Relaxed structures: amorphous Sb10Te57Se33

A learned potential made each cell by melting and quenching, and DFT then relaxed it at 0 K.

A cell of the glass, with its volume free (10 Sb, 33 Se and 57 Te atoms), relaxed in r2SCAN+rVV10:
100
Lattice="15.0213 0 0 0 15.0213 0 0 0 15.0213" pbc="T T T"
Te 7.901 10.03 0.002
Te 9.203 13.881 0.103
Te 11.391 0.629 0.273
Te 12.383 10.821 0.299
Sb 6.449 4.707 0.353
Se 6.006 2.086 0.743
Te 0.063 1.354 0.96
Se 9.242 4.285 1.044
Te 0.651 4.659 0.974
Te 0.311 13.578 1.299
Se 4.662 8.431 1.37
Te 4.487 11.269 1.841
Te 14.903 10.419 2.138
Se 8.381 0.182 2.166
Te 11.57 7.443 2.302
Te 12.815 13.389 2.529
Se 8.131 6.775 2.723
Se 10.763 9.794 2.671
Se 2.615 1.994 2.921
Sb 6.86 8.995 3.032
Te 5.196 2.315 3.227
Te 11.42 3.758 3.349
Te 4.506 13.879 3.273
Te 14.43 7.547 3.355
Te 14.605 4.617 3.517
Se 4.806 4.82 3.612
Se 2.241 7.358 3.8
Se 7.767 12.132 3.766
Te 8.668 3.029 3.871
Te 2.221 10.266 3.955
Te 9.623 13.88 4.001
Se 12.867 0.226 4.291
Te 1.976 13.313 4.514
Sb 7.054 5.711 4.928
Se 5.421 7.923 5.038
Sb 2.285 3.165 5.318
Te 12.963 9.956 5.322
Te 9.022 9.912 5.45
Te 5.82 12.584 5.562
Te 12.333 3.333 5.934
Se 11.815 12.109 6.208
Te 8.666 1.696 6.332
Te 13.792 13.75 6.331
Se 0.579 1.491 6.38
Te 2.161 7.207 6.377
Se 4.264 1.954 6.626
Se 12.894 5.775 6.615
Te 9.23 7.342 6.571
Te 3.011 12.894 7.035
Te 0.154 10.215 7.099
Se 7.447 10.897 7.257
Te 0.32 5.354 7.447
Te 9.614 3.9 7.733
Sb 6.374 8.294 7.758
Te 5.461 5.47 7.877
Sb 2.427 0.894 8.163
Se 4.066 9.437 8.47
Se 12.224 8.201 8.613
Se 14.443 12 8.636
Te 12.498 1.513 9.119
Se 2.52 3.45 9.401
Te 7.467 4.458 9.438
Te 10.301 6.731 9.494
Sb 8.775 13.924 9.479
Se 5.2 0.222 9.558
Se 11.245 13.007 9.721
Te 13.501 4.095 9.922
Sb 9.238 10.188 9.901
Te 14.531 0.05 10.171
Te 0.922 7.96 10.209
Se 7.341 8.358 10.331
Te 4.565 12.969 10.61
Sb 12.98 9.516 10.795
Sb 4.698 9.32 10.994
Se 7.784 12.098 11.037
Se 4.392 6.699 11.117
Te 9.114 1.029 11.337
Te 0.788 3.533 11.259
Te 4.982 1.905 11.509
Se 2.223 13.392 11.518
Se 2.019 9.753 11.641
Se 14.017 7.275 11.734
Te 11.035 5.308 11.857
Se 10.634 9.646 12.064
Te 11.682 12.945 12.26
Te 13.293 0.199 12.727
Se 7.22 4.677 12.894
Te 6.931 0.561 12.953
Te 8.93 6.578 13.14
Te 14.334 11.194 13.294
Te 3.155 6.634 13.378
Te 2.9 13.775 13.99
Te 10.066 2.803 14.146
Se 3.886 4.364 14.21
Te 5.892 8.171 14.161
Te 2.361 1.381 14.324
Te 13.237 4.854 14.695
Te 12.758 7.666 14.741
Te 1.279 9.784 14.755
Se 6.217 11.94 14.9

A cell of the glass, with its volume free (10 Sb, 33 Se and 57 Te atoms), relaxed in r2SCAN+rVV10:
100
Lattice="15.0461 0 0 0 15.0461 0 0 0 15.0461" pbc="T T T"
Se 13.102 0.585 0.138
Se 2.371 1.033 0.112
Se 6.378 10.87 0.097
Se 2.787 6.676 0.296
Te 10.513 10.028 0.339
Te 14.799 9.621 1.078
Te 10.213 12.628 1.245
Se 4.194 8.191 1.443
Te 7.57 2.96 1.536
Te 3.698 13.426 1.791
Te 0.729 6.677 1.947
Te 8.424 8.916 1.988
Se 11.238 2.308 2.417
Te 5.902 11.877 2.423
Te 0.582 13.708 2.444
Te 12.434 8.743 2.526
Sb 13.673 1.061 2.616
Te 5.907 6.794 2.718
Te 0.85 4.093 3.133
Se 10.11 5.694 3.132
Se 3.449 4.083 3.228
Sb 12.491 4.557 3.155
Te 6.781 0.606 3.324
Te 3.549 1.513 3.348
Se 1.143 10.123 3.325
Se 9.1 14.486 3.525
Te 12.48 11.558 3.656
Se 13.681 7.074 4.057
Te 9.715 8.429 4.406
Se 12.568 14.463 4.37
Te 8.649 4.022 4.565
Sb 10.519 0.941 5.126
Se 5.401 7.236 5.17
Te 14.573 10.673 5.253
Te 0.874 14.095 5.326
Sb 2.713 7.07 5.359
Te 9.514 11.137 5.354
Se 12.482 3.883 5.681
Se 4.795 13.378 5.724
Se 2.753 12.265 5.768
Te 2.535 1.348 5.94
Te 7.01 1.626 5.907
Te 4.664 3.641 6.395
Sb 14.983 4.337 6.583
Se 14.835 7.108 6.646
Te 7.037 10.621 6.573
Te 3.518 9.203 7.071
Se 10.359 14.247 7.171
Se 2.822 5.351 7.344
Se 13.952 1.445 7.407
Te 8.869 4.41 7.369
Te 11.225 5.861 7.71
Te 12.588 9.675 7.803
Te 5.781 13.495 8.119
Te 8.288 8.795 8.361
Se 1.445 9.748 8.432
Se 14.506 13.004 8.356
Te 6.242 6.433 8.677
Te 10.345 10.923 8.833
Te 11.14 0.878 8.922
Te 5.501 2.963 8.978
Te 0.3 0.348 9.159
Te 0.503 7.304 9.217
Te 14.075 4.53 9.343
Te 4.309 0.483 9.354
Te 1.567 3.45 10.115
Te 10.182 6.848 10.232
Te 4.356 7.871 10.286
Se 7.935 5.537 10.427
Se 14.994 11.89 10.363
Te 13.126 8.666 10.543
Te 6.993 10.877 10.466
Te 8.919 0.499 10.585
Sb 12.875 13.102 11.224
Se 14.192 0.466 11.405
Se 3.423 11.539 11.406
Te 10.954 10.4 11.539
Se 6.509 13.129 11.789
Te 1.715 4.752 12.525
Te 7.707 9.186 12.485
Se 1.913 10.113 12.524
Te 8.835 3.112 12.593
Se 10.185 14.481 12.587
Te 5.685 2.048 12.675
Te 5.355 7.56 12.749
Te 3.153 0.579 12.85
Se 12.779 4.062 13.178
Te 13.944 8.097 13.443
Sb 4.358 12.798 13.486
Se 13.28 12.188 13.664
Se 10.348 6.858 13.821
Te 0.009 3.151 14.007
Sb 8.273 12.53 14.054
Te 8.435 5.269 14.478
Te 14.977 13.92 14.505
Sb 9.458 1.071 14.627
Sb 12.621 6.033 14.828
Te 2.209 11.324 14.83
Te 5.329 3.499 14.976
Se 7.24 14.75 14.992

A cell of the glass, with its volume free (10 Sb, 33 Se and 57 Te atoms), relaxed in r2SCAN+rVV10:
100
Lattice="14.888 0 0 0 14.888 0 0 0 14.888" pbc="T T T"
Te 9.056 4.315 0.003
Te 0.168 2.855 0.234
Te 11.287 13.396 0.217
Se 6.543 13.745 0.282
Se 3.689 1.155 0.876
Te 0.909 0.315 1.114
Te 9.647 0.826 1.1
Te 2.62 11.816 1.169
Sb 13.684 7.418 1.635
Se 2.651 4.804 2.012
Se 14.155 11.276 2.074
Se 7.499 2.324 2.183
Sb 4.586 13.839 2.21
Te 12.009 2.005 2.307
Se 6.567 6.072 2.404
Te 13.237 14.376 2.394
Te 6.271 9.897 2.514
Se 1.122 8.019 2.687
Te 11.653 10.864 2.817
Se 10.305 5.062 3.139
Se 13.529 5.272 3.084
Te 8.921 9.041 3.057
Te 9.132 13.858 3.335
Te 4.033 3.187 3.396
Sb 4.824 7.438 3.817
Se 12.049 8.634 3.883
Te 6.874 0.564 3.952
Sb 1.014 5.484 4.034
Se 5.892 11.794 4.116
Sb 7.987 4.935 4.224
Se 0.204 2.736 4.253
Se 2.56 11.063 4.264
Sb 0.101 10.197 4.372
Te 2.282 13.898 4.618
Te 10.425 1.681 5.034
Te 8.693 7.501 5.479
Te 2.111 1.798 5.591
Te 11.248 4.263 5.612
Te 3.941 5.017 5.636
Te 8.568 12.095 5.731
Se 14.104 12.476 5.71
Te 6.021 8.407 6.182
Se 4.196 13.395 6.433
Te 3.006 8.967 6.522
Te 5.893 3.395 6.85
Te 13.256 0.543 6.883
Sb 12.223 11.231 7.015
Se 14.664 6.448 7.082
Se 10.507 13.169 7.097
Te 8.61 1.215 7.263
Se 0.11 4.149 7.312
Se 0.733 0.839 7.792
Te 8.773 5.245 7.947
Te 6.505 11.696 7.864
Te 11.786 7.895 8.012
Te 0.78 11.042 8.015
Te 12.384 2.898 8.208
Se 3.672 7.047 8.255
Te 9.427 9.335 8.497
Te 3.759 14.737 8.578
Se 10.141 1.828 9.258
Se 13.465 11.85 9.263
Se 1.44 3.998 9.356
Te 5.223 4.031 9.606
Te 11.112 5.68 9.592
Te 1.461 6.589 9.581
Te 6.395 0.794 9.667
Te 6.916 6.263 9.701
Te 7.639 13.113 9.892
Te 4.255 11.21 10.122
Te 1.713 9.869 10.418
Te 13.443 8.763 10.77
Se 13.663 6.233 10.969
Se 9.252 9.712 11.032
Se 5.488 9.208 11.119
Te 12.326 14.788 11.067
Te 10.776 11.837 11.318
Te 1.324 13.735 11.738
Te 2.52 1.437 12.049
Se 4.764 0.318 12.05
Te 8.468 1.134 12.329
Te 8.01 4.008 12.404
Se 4.794 4.665 12.436
Te 2.38 5.506 12.407
Te 11.811 2.291 12.488
Se 14.381 2.725 12.656
Sb 10.843 7.407 13.016
Te 9.005 13.025 13.125
Te 13.743 13.722 13.221
Te 14.216 9.751 13.315
Te 3.114 12.235 13.363
Sb 5.676 10.069 13.562
Te 2.629 7.673 14.214
Te 8.471 9.992 14.162
Sb 6.069 1.26 14.354
Se 14.54 6.138 14.357
Se 11.931 9.401 14.433
Te 11.955 5.162 14.463
Se 8.765 7.366 14.567
Se 5.15 7.713 14.559

A cell of the glass, with its volume free (10 Sb, 33 Se and 57 Te atoms), relaxed in r2SCAN+rVV10:
100
Lattice="14.9499 0 0 0 14.9499 0 0 0 14.9499" pbc="T T T"
Te 12.483 6.886 0.011
Te 2.881 12.641 0.267
Se 9.073 4.765 0.417
Se 3.626 1.808 0.584
Se 8.376 13.338 0.775
Te 1.723 8.837 0.877
Te 12.266 14.299 0.884
Te 12.965 10.18 1.07
Sb 11.328 3.87 1.347
Te 7.815 2.349 1.396
Te 1.253 5.788 1.661
Te 9.387 7.679 1.917
Te 6.661 14.712 2.162
Se 10.131 1.729 2.32
Se 13.753 2.093 2.438
Sb 9.82 10.445 2.36
Te 2.184 14.273 2.352
Te 6.148 9.044 2.627
Te 13.217 12.467 2.68
Te 1.011 3.119 2.999
Te 13.248 6.431 3.113
Se 3.866 10.033 3.217
Te 4.765 4.027 3.298
Te 14.104 9.044 3.618
Se 7.512 10.928 3.652
Se 9.808 13.752 3.944
Se 6.794 5.438 4.005
Te 10.846 5.702 4.251
Te 1.264 12.488 4.292
Te 5.165 1.716 4.788
Se 6.025 7.465 4.881
Se 11.178 9.697 5.099
Te 12.313 2.826 5.172
Te 2.098 6.197 5.163
Te 13.777 0.311 5.348
Se 8.739 2.673 5.331
Te 0.147 4.163 5.649
Sb 8.427 0.078 5.769
Te 2.711 1.197 5.887
Te 4.216 10.101 5.923
Te 3.577 12.812 5.88
Sb 11.202 12.717 5.995
Te 0.435 8.146 6.248
Te 9.16 9.415 6.564
Te 13.296 6 7.142
Se 14.649 11.237 7.19
Se 8.986 11.894 7.241
Se 8.954 5.986 7.262
Se 10.395 14.822 7.457
Se 0.044 0.055 7.56
Se 12.348 3.525 7.691
Se 5.726 3.986 7.681
Sb 8.353 3.447 7.825
Te 5.957 6.529 7.897
Te 5.59 14.278 8.025
Te 3.287 1.485 8.648
Te 3.254 6.88 8.594
Se 10.783 8.874 8.58
Te 5.455 10.36 8.785
Te 12.697 11.877 8.775
Te 1.423 10.319 8.961
Se 1.723 3.52 9.293
Te 7.631 0.581 9.577
Te 13.566 14.489 9.617
Sb 9.812 6.67 9.682
Te 14.681 6.631 9.762
Te 1.948 12.703 10.156
Te 4.868 12.659 10.37
Te 10.024 12.563 10.487
Te 10.578 1.886 10.58
Te 3.723 8.799 10.688
Te 14.906 2.488 10.843
Se 7.815 4.346 10.812
Se 8.014 8.186 10.761
Sb 5.763 2.281 11.02
Te 13.204 4.801 11.247
Te 12.649 9.267 11.17
Sb 6.233 6.364 11.285
Se 3.956 0.222 11.781
Te 1.486 7.314 12.202
Se 10.752 10.802 12.222
Te 11.069 14.619 12.151
Te 3.525 4.48 12.301
Se 11.61 7.225 12.419
Se 4 11.186 12.666
Te 9.895 3.645 12.822
Se 6.917 1.895 13.378
Te 7.573 12.699 13.396
Te 0.152 9.372 13.497
Se 0.751 13.013 13.626
Te 1.961 2.563 13.709
Se 6.113 10.589 13.722
Se 6.653 6.551 13.88
Se 12.041 2.635 13.963
Sb 5.152 0.045 14.149
Te 14.689 5.133 14.312
Te 14.584 0.133 14.43
Se 3.929 8.119 14.722
Te 8.921 9.47 14.729
Sb 4.47 5.526 14.799

A cell of the glass, with its volume free (10 Sb, 33 Se and 57 Te atoms), relaxed in r2SCAN+rVV10:
100
Lattice="15.0204 0 0 0 15.0204 0 0 0 15.0204" pbc="T T T"
Te 1.461 5.682 0.261
Te 6.146 11.31 0.415
Te 12.047 13.969 0.574
Te 9.535 4.9 0.668
Se 5.041 8.995 0.787
Te 2.634 9.827 1.041
Se 0.987 1.748 1.121
Te 11.924 1.734 1.181
Se 8.523 10.944 1.198
Te 5.367 2.423 1.3
Te 14.59 3.904 1.299
Se 5.993 14.963 1.717
Te 8.485 0.203 2.04
Se 11.113 8.219 2.257
Te 4.171 5.845 2.513
Te 13.508 7.493 2.741
Te 11.454 10.892 2.747
Sb 7.739 7.599 2.936
Te 14.323 10.372 3.127
Se 12.001 13.623 3.131
Te 3.202 1.592 3.458
Se 5.901 12.153 3.642
Te 0.067 13.441 3.555
Se 8.913 5.375 3.703
Te 2.353 10.011 3.813
Sb 8.417 11.505 3.852
Te 2.77 12.774 3.889
Te 2.495 4.282 4.008
Se 5.512 7.22 4.256
Se 8.419 1.296 4.374
Se 1.016 7.024 4.748
Se 8.445 9.107 4.904
Te 11.62 2.165 4.995
Se 4.903 0.795 5.262
Te 13.744 6.236 5.498
Te 14.311 1.95 5.576
Se 6.281 3.651 5.927
Sb 10.009 14.866 5.872
Te 7.994 5.556 6.165
Sb 5.407 12.57 6.167
Te 12.476 9.102 6.299
Se 11.18 11.359 6.296
Se 4.967 10 6.44
Te 14.716 13.521 6.372
Se 8.009 12.603 6.673
Te 2.847 6.732 6.901
Sb 3.131 0.535 7.211
Te 10.174 3.919 7.285
Te 0.327 10.893 7.305
Se 3.123 3.132 7.617
Te 10.583 7.508 7.772
Se 14.543 2.55 8.011
Se 9.091 0.994 8.075
Te 0.065 5.362 8.272
Sb 5.637 3.381 8.47
Te 8.645 9.42 8.514
Te 12.678 14.354 8.548
Se 5.246 0.146 8.608
Se 2.334 11.974 8.636
Te 1.043 8.119 8.745
Sb 4.015 9.994 8.843
Te 11.232 11.922 8.765
Te 5.025 6.267 8.918
Te 8.37 13.745 9.214
Te 8.635 5.177 9.36
Se 5.952 11.56 9.648
Se 13.037 5.621 9.922
Te 12.1 3.17 9.956
Se 1.587 0.185 10.117
Sb 1.906 2.782 10.257
Te 14.155 9.551 10.705
Se 11.421 0.03 10.77
Te 3.064 5.885 11.016
Te 8.297 8.483 11.091
Sb 4.009 14.78 11.136
Te 7.32 0.41 11.379
Se 4.242 2.407 11.391
Te 9.819 3.674 11.443
Te 11.185 8.732 11.382
Se 1.693 12.273 12.092
Te 8.614 11.442 12.266
Te 5.82 11.553 12.307
Se 12.712 12.205 12.42
Se 0.417 2.749 12.648
Te 2.887 9.842 12.612
Te 0.293 5.459 12.73
Te 13.261 14.813 12.65
Te 0.257 8.688 13.024
Se 6.443 4.3 13.105
Te 4.241 7.146 13.155
Te 8.798 14.107 13.305
Te 11.939 2.437 13.562
Se 3.285 15.004 13.99
Te 11.3 8.417 14.133
Se 7.107 2.409 14.238
Sb 2.694 2.5 14.232
Te 1.04 13.369 14.302
Te 11.91 5.675 14.368
Te 7.481 6.261 14.541
Te 13.731 11.445 14.595

A cell of the glass, with its volume free (10 Sb, 33 Se and 57 Te atoms), relaxed in r2SCAN+rVV10:
100
Lattice="14.9836 0 0 0 14.9836 0 0 0 14.9836" pbc="T T T"
Te 3.129 5.381 0.078
Sb 2.916 13.931 0.187
Te 11.896 0.392 0.406
Se 0.324 13.727 0.363
Se 2.231 2.487 1.193
Se 0.348 9.914 1.356
Sb 2.992 10.183 1.531
Te 14.695 3.232 1.75
Te 9.53 1.996 1.938
Te 11.464 7.831 1.864
Te 0.302 5.944 2.194
Te 12.082 13.089 2.277
Te 6.261 10.834 2.378
Te 9.535 5.966 2.556
Sb 0.358 12.869 2.832
Se 2.929 12.49 2.945
Te 11.49 3.905 3.004
Te 3.826 3.231 3.072
Te 9.411 13.078 3.101
Se 7.549 3.341 3.187
Te 3.915 7.017 3.27
Te 7.892 8.857 3.344
Se 0.528 0.404 3.579
Te 4.794 0.663 3.632
Te 13.291 6.281 4.139
Te 12.19 10.653 4.194
Te 6.496 12.968 4.301
Te 1.298 9.012 4.533
Te 6.323 6.832 4.717
Sb 11.892 0.817 4.952
Se 9.517 14.697 5.16
Te 1.38 3.607 5.393
Sb 3.89 10.385 5.555
Te 14.54 10.932 5.582
Te 7.853 2.911 5.66
Se 5.071 4.462 5.934
Se 10.82 7.994 5.888
Te 2.919 5.902 5.974
Te 5.811 0.973 6.139
Se 2.503 12.539 6.126
Te 0.337 0.51 6.151
Te 10.643 5.443 6.284
Te 14.136 4.776 6.508
Se 13.169 14.078 6.463
Te 10.502 11.919 6.622
Te 6.474 11.49 6.657
Se 11.385 2.443 6.929
Te 8.972 9.059 7.427
Se 3.577 8.986 7.727
Te 7.42 6.868 7.869
Te 0.168 7.634 8.215
Te 12.036 10.105 8.188
Sb 10.225 0.725 8.625
Te 2.059 12.964 8.649
Se 3.767 14.895 8.731
Se 7.873 1.843 8.808
Se 9.333 12.579 8.932
Te 10.316 5.524 9.043
Te 2.707 5.584 9.121
Te 14.632 1.863 9.153
Te 5.23 4.19 9.181
Sb 5.736 9.595 9.215
Te 2.384 2.748 9.359
Te 1.192 10.059 9.374
Sb 6.032 13.634 9.405
Se 12.701 5.163 10.001
Te 11.813 12.034 10.133
Te 13.356 7.603 10.46
Se 4.94 11.656 10.689
Se 11.001 1.866 10.851
Se 14.185 10.725 10.924
Se 4.672 8.056 10.993
Se 8.302 9.503 11.264
Te 13.905 0.354 11.375
Sb 8.526 2.594 11.462
Sb 6.965 6.766 11.565
Se 0.999 13.706 11.694
Se 5.754 4.269 11.754
Se 5.915 14.875 11.754
Se 9.475 5.03 11.938
Te 8.318 14.208 12.299
Se 0.106 4.264 12.516
Te 2.674 4.136 12.591
Se 2.702 14.928 12.679
Te 7.283 11.118 12.843
Te 10.982 8.029 12.895
Te 0.791 7.952 13.112
Se 11.278 13.779 13.517
Te 14.186 2.227 13.742
Te 14.964 10.495 13.83
Te 11.294 10.743 13.865
Te 3.425 7.989 14.109
Se 7.074 7.056 14.177
Te 9.343 3.721 14.283
Se 3.547 11.546 14.329
Te 12.708 6.756 14.627
Te 5.83 1.3 14.807
Te 6.665 4.56 14.808
Se 7.92 14.934 14.81
Se 8.946 10.833 14.86
